Relaxed structures from a DFT study of Pb on Si's site at the 90° Shockley partial in Si (Fd-3m)

They can include metastable forms and reference structures, such as a clean host or a free molecule. Learned potentials proposed many of the starting structures, and made any amorphous part.

The defect in the dipole's cell (PbSi575, charge -2), relaxed in r2SCAN:
576
Lattice="18.8602 -18.9094 0.0129 21.0645 18.9094 -0.0214 0 0 15.3992" pbc="T T T"
Si 19.642 -16.151 0.017
Si 21.83 -15.35 0.018
Si 15.067 -12.998 0.015
Si 21.734 -12.994 0.013
Si 17.288 -12.204 0.017
Si 23.918 -12.167 0.012
Si 10.548 -9.865 0.018
Si 17.254 -9.84 0.013
Si 23.883 -9.829 0.008
Si 19.478 -9.054 0.011
Si 19.506 -6.695 0.011
Si 26.093 -6.721 0
Si 28.301 -5.97 0.022
Si 8.264 -5.88 0.01
Si 15.061 -5.9 0.005
Si 21.73 -5.901 0.008
Si 28.317 -3.638 0.029
Si 15.165 -3.538 0.005
Si 21.833 -3.543 0.009
Si 3.683 -2.755 0.019
Si 17.43 -2.759 0.005
Si 24.066 -2.748 0
Si 17.745 -0.414 0.013
Si 1.09 0.397 0.028
Si 19.975 0.4 -0.005
Si 20.277 2.745 0.007
Si 34.006 2.704 0.017
Si 7.348 2.792 0.001
Si 13.759 2.886 0.017
Si 29.325 3.435 0.035
Si 22.521 3.548 0.008
Si 36.218 3.546 0.004
Si 15.971 3.595 0.007
Si 29.363 5.833 0.021
Si 16.028 5.931 0.008
Si 22.632 5.905 0.005
Si 31.608 6.644 0.002
Si 18.239 6.705 0.003
Si 24.872 6.685 0.008
Si 11.644 9.061 -0.011
Si 18.255 9.052 0.004
Si 24.902 9.05 0.004
Si 13.852 9.822 0.023
Si 20.462 9.848 -0.002
Si 27.134 9.837 0.014
Si 20.424 12.204 -0.005
Si 27.109 12.211 0.001
Si 16.017 12.942 -0.015
Si 22.633 12.996 -0.006
Si 22.538 15.355 -0.009
Si 18.101 16.138 -0.017
Si 30.544 -3.044 0.115
Si 3.355 -0.396 0.08
Si 7.638 0.429 0.071
Si 13.822 12.156 0.053
Si 13.36 0.604 0.262
Pb 31.044 -0.537 0.637
Si 11.147 0.613 1.255
Si 33.482 -0.597 1.742
Si 11.723 -3.43 1.805
Si 10.59 2.865 1.758
Si 16.322 -16.146 1.941
Si 18.524 -15.345 1.943
Si 18.42 -12.989 1.938
Si 25.026 -12.959 1.922
Si 13.891 -12.256 1.939
Si 20.627 -12.198 1.936
Si 13.888 -9.864 1.93
Si 20.589 -9.842 1.934
Si 27.184 -9.82 1.907
Si 16.124 -9.065 1.939
Si 29.404 -9.097 1.927
Si 9.43 -9.039 1.943
Si 22.796 -9.041 1.934
Si 29.394 -6.776 1.934
Si 16.158 -6.691 1.941
Si 22.817 -6.69 1.934
Si 9.437 -6.638 1.93
Si 18.4 -5.909 1.937
Si 25.031 -5.907 1.927
Si 11.684 -5.826 1.869
Si 25.116 -3.552 1.93
Si 4.838 -3.531 1.948
Si 18.506 -3.549 1.939
Si 33.754 -2.904 1.935
Si 14.054 -2.707 1.908
Si 20.75 -2.75 1.93
Si 21.041 -0.401 1.914
Si 27.543 -0.411 1.915
Si 23.304 0.396 1.867
Si 37.712 0.403 1.91
Si 16.986 2.747 1.937
Si 23.629 2.741 1.922
Si 4.081 2.762 1.933
Si 32.724 3.382 1.94
Si 19.21 3.543 1.934
Si 25.916 3.496 1.919
Si 6.233 3.608 1.905
Si 12.726 3.724 1.921
Si 32.717 5.799 1.926
Si 19.312 5.897 1.929
Si 25.996 5.871 1.923
Si 12.744 6.032 1.929
Si 14.961 6.731 1.933
Si 21.534 6.698 1.928
Si 8.346 6.767 1.862
Si 28.269 9.034 1.937
Si 14.959 9.059 1.943
Si 21.564 9.058 1.926
Si 17.158 9.845 1.927
Si 23.787 9.85 1.925
Si 17.116 12.188 1.924
Si 23.76 12.214 1.923
Si 19.309 12.989 1.92
Si 25.983 13.013 1.926
Si 19.208 15.34 1.911
Si 21.396 16.144 1.914
Si 21.085 18.503 1.922
Si 31.596 -6.021 2.029
Si 27.334 -2.78 1.96
Si 7.063 -2.704 1.956
Si 14.542 -0.382 2.006
Si 4.487 0.415 1.999
Si 16.756 0.396 1.961
Si 28.251 6.639 1.961
Si 31.572 -3.697 2.086
Si 6.8 -0.338 2.106
Si 30.351 2.711 2.062
Si 29.636 0.487 2.513
Si 11.248 -0.346 3.462
Si 34.321 0.356 3.731
Si 9.478 3.682 3.693
Si 26.085 -9.066 3.838
Si 12.773 -9.03 3.847
Si 26.08 -6.737 3.85
Si 12.791 -6.634 3.824
Si 10.664 -2.65 3.752
Si 24.248 -0.404 3.842
Si 36.607 -0.413 3.807
Si 1.107 0.405 3.844
Si 26.452 0.378 3.808
Si 33.991 2.714 3.838
Si 13.703 2.776 3.827
Si 22.531 3.544 3.846
Si 36.214 3.537 3.838
Si 22.64 5.904 3.848
Si 9.455 6.006 3.764
Si 24.882 6.69 3.844
Si 18.245 9.035 3.849
Si 24.917 9.063 3.845
Si 20.416 12.194 3.845
Si 27.151 12.256 3.845
Si 22.623 12.987 3.845
Si 22.521 15.343 3.839
Si 18.107 16.141 3.84
Si 19.649 -16.146 3.868
Si 21.836 -15.341 3.869
Si 15.063 -13.008 3.859
Si 21.734 -12.991 3.862
Si 17.286 -12.213 3.861
Si 23.927 -12.192 3.857
Si 10.548 -9.866 3.864
Si 17.254 -9.85 3.859
Si 23.885 -9.848 3.855
Si 19.477 -9.062 3.858
Si 19.504 -6.704 3.857
Si 28.297 -6.034 3.853
Si 15.046 -5.874 3.863
Si 21.725 -5.905 3.856
Si 8.325 -5.802 3.863
Si 28.311 -3.724 3.866
Si 21.822 -3.552 3.853
Si 34.818 -3.628 3.883
Si 15.124 -3.501 3.869
Si 8.317 -3.388 3.853
Si 3.658 -2.763 3.863
Si 24.044 -2.758 3.851
Si 17.41 -2.748 3.865
Si 3.34 -0.403 3.868
Si 17.728 -0.403 3.921
Si 13.445 0.419 3.899
Si 19.988 0.395 3.872
Si 20.287 2.743 3.855
Si 26.98 2.705 3.885
Si 7.304 2.893 3.856
Si 15.921 3.546 3.857
Si 16.007 5.898 3.857
Si 29.349 5.862 3.932
Si 31.605 6.644 3.858
Si 18.222 6.684 3.852
Si 11.65 6.767 3.851
Si 11.64 9.087 3.858
Si 13.862 9.802 3.88
Si 20.452 9.838 3.85
Si 27.153 9.866 3.854
Si 13.843 12.123 3.913
Si 16.022 12.942 3.866
Si 30.443 -2.849 4.012
Si 29.302 3.477 4.004
Si 7.715 0.603 4.122
Si 29.856 -0.61 4.601
Si 9.92 0.605 5.122
Si 27.639 -0.612 5.553
Si 10.457 2.85 5.626
Si 11.715 -3.437 5.737
Si 33.412 -0.433 5.721
Si 37.725 0.399 5.72
Si 8.36 6.75 5.713
Si 16.304 -16.154 5.789
Si 18.511 -15.355 5.793
Si 18.412 -12.997 5.79
Si 25.026 -12.942 5.795
Si 13.935 -12.207 5.784
Si 20.621 -12.207 5.788
Si 20.579 -9.852 5.786
Si 13.907 -9.833 5.771
Si 27.192 -9.826 5.758
Si 16.14 -9.052 5.782
Si 22.787 -9.058 5.779
Si 29.399 -9.065 5.792
Si 9.429 -9.042 5.79
Si 16.168 -6.688 5.778
Si 22.799 -6.712 5.782
Si 29.389 -6.741 5.799
Si 9.437 -6.644 5.785
Si 31.595 -5.999 5.835
Si 18.407 -5.91 5.781
Si 25.01 -5.942 5.776
Si 11.68 -5.833 5.762
Si 18.514 -3.555 5.78
Si 25.059 -3.607 5.781
Si 4.823 -3.547 5.778
Si 27.268 -2.899 5.772
Si 20.755 -2.752 5.78
Si 33.698 -2.798 5.779
Si 7.034 -2.707 5.769
Si 14.018 -2.7 5.818
Si 21.041 -0.405 5.796
Si 4.328 0.41 5.819
Si 16.597 0.401 5.845
Si 23.262 0.413 5.783
Si 16.975 2.74 5.783
Si 4.085 2.774 5.781
Si 23.601 2.756 5.783
Si 19.206 3.537 5.776
Si 25.866 3.54 5.782
Si 32.855 3.513 5.792
Si 6.243 3.632 5.799
Si 12.674 3.576 5.754
Si 12.713 5.921 5.761
Si 19.311 5.895 5.776
Si 25.976 5.903 5.782
Si 32.779 5.886 5.778
Si 14.929 6.683 5.784
Si 21.535 6.69 5.773
Si 28.221 6.694 5.82
Si 14.945 9.022 5.799
Si 21.564 9.049 5.772
Si 28.257 9.069 5.792
Si 17.152 9.807 5.778
Si 23.788 9.838 5.771
Si 17.125 12.148 5.775
Si 23.756 12.202 5.766
Si 19.309 12.983 5.771
Si 25.975 12.999 5.768
Si 19.218 15.341 5.765
Si 21.406 16.145 5.767
Si 21.122 18.511 5.751
Si 31.566 -3.672 5.88
Si 6.537 -0.373 5.881
Si 14.278 -0.342 5.945
Si 30.628 2.693 5.891
Si 31.228 0.383 6.187
Si 9.824 -0.372 7.309
Si 26.718 0.344 7.545
Si 10.417 -2.68 7.595
Si 24.411 -0.407 7.644
Si 34.513 0.366 7.608
Si 9.475 3.674 7.585
Si 9.447 5.997 7.64
Si 19.648 -16.148 7.717
Si 21.835 -15.345 7.718
Si 15.067 -12.998 7.715
Si 21.74 -12.988 7.713
Si 17.288 -12.204 7.716
Si 23.925 -12.159 7.711
Si 10.547 -9.862 7.717
Si 17.253 -9.84 7.712
Si 23.894 -9.817 7.707
Si 12.779 -9.052 7.698
Si 19.477 -9.054 7.711
Si 26.102 -9.035 7.684
Si 12.809 -6.67 7.675
Si 19.503 -6.695 7.711
Si 26.115 -6.694 7.699
Si 8.264 -5.878 7.709
Si 15.06 -5.9 7.705
Si 21.727 -5.902 7.708
Si 28.33 -5.929 7.72
Si 28.368 -3.582 7.728
Si 34.804 -3.636 7.682
Si 8.193 -3.506 7.697
Si 15.163 -3.538 7.705
Si 21.826 -3.545 7.709
Si 3.685 -2.756 7.719
Si 17.428 -2.759 7.705
Si 24.055 -2.749 7.701
Si 17.739 -0.414 7.716
Si 36.727 -0.412 7.662
Si 1.105 0.4 7.73
Si 19.966 0.401 7.7
Si 20.273 2.746 7.707
Si 27.014 2.701 7.666
Si 34.013 2.704 7.717
Si 7.348 2.792 7.7
Si 13.76 2.885 7.716
Si 29.32 3.444 7.743
Si 36.224 3.547 7.705
Si 15.972 3.59 7.706
Si 22.516 3.551 7.707
Si 29.358 5.842 7.721
Si 16.03 5.925 7.707
Si 22.628 5.907 7.705
Si 31.604 6.649 7.701
Si 11.654 6.736 7.681
Si 18.24 6.702 7.704
Si 24.867 6.688 7.708
Si 18.257 9.049 7.706
Si 11.645 9.059 7.688
Si 24.9 9.053 7.703
Si 13.852 9.82 7.719
Si 20.464 9.846 7.698
Si 27.129 9.848 7.715
Si 13.824 12.155 7.747
Si 20.427 12.201 7.695
Si 27.106 12.218 7.701
Si 16.02 12.937 7.687
Si 22.636 12.995 7.694
Si 22.541 15.353 7.692
Si 18.103 16.131 7.686
Si 30.587 -2.851 7.844
Si 3.365 -0.395 7.78
Si 7.639 0.429 7.769
Si 13.361 0.602 7.962
Si 31.133 -0.606 8.36
Si 11.147 0.613 8.954
Si 33.338 -0.607 9.37
Si 11.723 -3.429 9.505
Si 10.59 2.864 9.458
Si 16.329 -16.147 9.639
Si 18.529 -15.344 9.642
Si 18.422 -12.988 9.637
Si 25.027 -12.958 9.622
Si 13.891 -12.255 9.637
Si 20.629 -12.197 9.636
Si 13.887 -9.864 9.629
Si 20.59 -9.841 9.632
Si 27.184 -9.819 9.605
Si 16.124 -9.065 9.638
Si 29.404 -9.098 9.623
Si 9.43 -9.036 9.643
Si 22.798 -9.04 9.633
Si 29.393 -6.778 9.629
Si 16.157 -6.691 9.64
Si 22.818 -6.69 9.631
Si 9.437 -6.636 9.63
Si 18.399 -5.909 9.636
Si 25.033 -5.906 9.624
Si 11.684 -5.825 9.569
Si 25.113 -3.553 9.625
Si 4.84 -3.53 9.649
Si 18.504 -3.548 9.64
Si 33.743 -2.899 9.626
Si 14.054 -2.706 9.609
Si 20.746 -2.749 9.631
Si 21.036 -0.4 9.617
Si 27.567 -0.422 9.573
Si 23.296 0.399 9.572
Si 37.728 0.403 9.603
Si 16.985 2.747 9.638
Si 23.624 2.744 9.62
Si 4.083 2.762 9.633
Si 32.725 3.386 9.63
Si 19.209 3.543 9.635
Si 25.91 3.501 9.615
Si 6.235 3.609 9.604
Si 12.726 3.722 9.62
Si 32.717 5.802 9.621
Si 19.312 5.896 9.631
Si 25.992 5.876 9.622
Si 12.745 6.03 9.628
Si 14.963 6.726 9.629
Si 21.533 6.699 9.63
Si 8.346 6.768 9.56
Si 28.266 9.043 9.634
Si 14.962 9.053 9.636
Si 21.564 9.057 9.627
Si 17.159 9.843 9.628
Si 23.787 9.85 9.627
Si 17.118 12.187 9.625
Si 23.761 12.214 9.624
Si 19.312 12.985 9.62
Si 25.983 13.015 9.628
Si 19.211 15.336 9.612
Si 21.398 16.142 9.613
Si 21.096 18.502 9.619
Si 31.589 -6.02 9.711
Si 27.331 -2.782 9.651
Si 7.065 -2.704 9.656
Si 14.541 -0.382 9.709
Si 4.494 0.416 9.7
Si 16.754 0.395 9.665
Si 30.37 2.653 9.723
Si 28.245 6.651 9.653
Si 31.569 -3.695 9.771
Si 6.804 -0.337 9.806
Si 29.762 0.346 9.974
Si 11.246 -0.346 11.162
Si 34.296 0.341 11.362
Si 9.479 3.681 11.393
Si 26.083 -9.068 11.537
Si 12.773 -9.03 11.546
Si 26.079 -6.74 11.548
Si 12.79 -6.634 11.523
Si 28.295 -6.041 11.549
Si 24.049 -2.754 11.546
Si 10.664 -2.65 11.453
Si 24.28 -0.401 11.528
Si 36.595 -0.417 11.471
Si 1.115 0.406 11.541
Si 26.498 0.376 11.485
Si 33.99 2.705 11.523
Si 13.702 2.777 11.527
Si 22.531 3.544 11.547
Si 36.213 3.534 11.532
Si 22.64 5.905 11.549
Si 9.455 6.005 11.462
Si 24.882 6.69 11.545
Si 11.65 6.767 11.549
Si 18.244 9.035 11.55
Si 24.917 9.064 11.546
Si 20.416 12.193 11.547
Si 27.151 12.256 11.547
Si 22.624 12.986 11.545
Si 22.522 15.342 11.539
Si 18.106 16.141 11.535
Si 19.651 -16.145 11.567
Si 21.837 -15.341 11.569
Si 15.062 -13.01 11.556
Si 21.734 -12.991 11.561
Si 17.285 -12.214 11.56
Si 23.926 -12.193 11.556
Si 10.548 -9.867 11.562
Si 17.255 -9.85 11.558
Si 23.884 -9.849 11.554
Si 19.478 -9.061 11.557
Si 19.506 -6.703 11.556
Si 15.046 -5.874 11.563
Si 21.727 -5.903 11.554
Si 8.325 -5.802 11.564
Si 28.311 -3.732 11.554
Si 34.81 -3.612 11.581
Si 15.124 -3.501 11.57
Si 21.826 -3.549 11.551
Si 8.318 -3.388 11.554
Si 3.659 -2.763 11.563
Si 17.41 -2.748 11.567
Si 3.345 -0.403 11.567
Si 17.729 -0.403 11.624
Si 13.443 0.419 11.6
Si 19.99 0.395 11.577
Si 20.287 2.744 11.556
Si 26.982 2.706 11.575
Si 7.304 2.893 11.556
Si 15.92 3.547 11.558
Si 16.006 5.899 11.557
Si 29.351 5.851 11.603
Si 31.607 6.642 11.553
Si 18.221 6.684 11.553
Si 11.639 9.086 11.555
Si 13.863 9.796 11.567
Si 20.452 9.838 11.551
Si 27.153 9.866 11.555
Si 13.845 12.115 11.591
Si 16.018 12.952 11.56
Si 30.452 -2.881 11.699
Si 29.305 3.464 11.652
Si 7.715 0.603 11.823
Si 29.879 -0.627 12.153
Si 9.919 0.606 12.823
Si 27.693 -0.612 13.225
Si 10.457 2.851 13.326
Si 11.714 -3.438 13.438
Si 33.439 -0.417 13.383
Si 37.717 0.399 13.394
Si 8.359 6.746 13.412
Si 21.116 18.511 13.437
Si 16.3 -16.154 13.484
Si 18.508 -15.356 13.49
Si 18.41 -12.998 13.489
Si 25.024 -12.945 13.495
Si 13.94 -12.202 13.482
Si 20.619 -12.207 13.487
Si 20.579 -9.852 13.485
Si 13.91 -9.83 13.47
Si 27.189 -9.831 13.457
Si 22.787 -9.058 13.478
Si 29.396 -9.07 13.49
Si 9.43 -9.045 13.49
Si 16.143 -9.05 13.481
Si 16.171 -6.686 13.478
Si 22.801 -6.711 13.48
Si 29.385 -6.748 13.497
Si 9.437 -6.647 13.486
Si 31.603 -6.035 13.518
Si 18.411 -5.909 13.481
Si 25.012 -5.94 13.473
Si 11.68 -5.834 13.462
Si 18.519 -3.553 13.48
Si 25.066 -3.602 13.474
Si 4.823 -3.548 13.479
Si 27.279 -2.897 13.461
Si 20.762 -2.751 13.48
Si 33.684 -2.791 13.48
Si 7.033 -2.708 13.47
Si 14.017 -2.7 13.518
Si 21.061 -0.405 13.493
Si 4.327 0.409 13.52
Si 16.596 0.403 13.546
Si 23.292 0.408 13.477
Si 16.975 2.742 13.484
Si 30.624 2.742 13.538
Si 4.084 2.773 13.482
Si 23.608 2.754 13.481
Si 19.206 3.537 13.478
Si 25.873 3.537 13.479
Si 32.863 3.522 13.481
Si 6.242 3.63 13.499
Si 12.673 3.578 13.454
Si 12.712 5.924 13.461
Si 19.311 5.895 13.477
Si 25.98 5.899 13.48
Si 32.787 5.892 13.475
Si 14.927 6.688 13.483
Si 21.535 6.69 13.475
Si 28.23 6.675 13.509
Si 14.942 9.028 13.497
Si 21.564 9.05 13.473
Si 28.262 9.056 13.487
Si 17.15 9.812 13.475
Si 23.788 9.838 13.472
Si 17.121 12.155 13.471
Si 23.755 12.202 13.468
Si 19.306 12.986 13.469
Si 25.976 12.998 13.469
Si 19.216 15.344 13.463
Si 21.405 16.147 13.464
Si 31.573 -3.721 13.552
Si 6.535 -0.373 13.582
Si 14.277 -0.341 13.645
Si 31.263 0.465 13.625
Si 9.823 -0.372 15.01
Si 26.763 0.341 15.242
Si 10.416 -2.681 15.295
Si 24.442 -0.409 15.343
Si 36.737 -0.405 15.345
Si 34.528 0.371 15.3
Si 9.474 3.675 15.286
Si 9.447 5.998 15.34
Si 12.78 -9.053 15.397
Si 26.09 -9.055 15.384
Si 12.81 -6.671 15.375
Si 34.802 -3.63 15.379
Si 8.193 -3.507 15.397
Si 27.021 2.699 15.365
Si 11.653 6.738 15.381
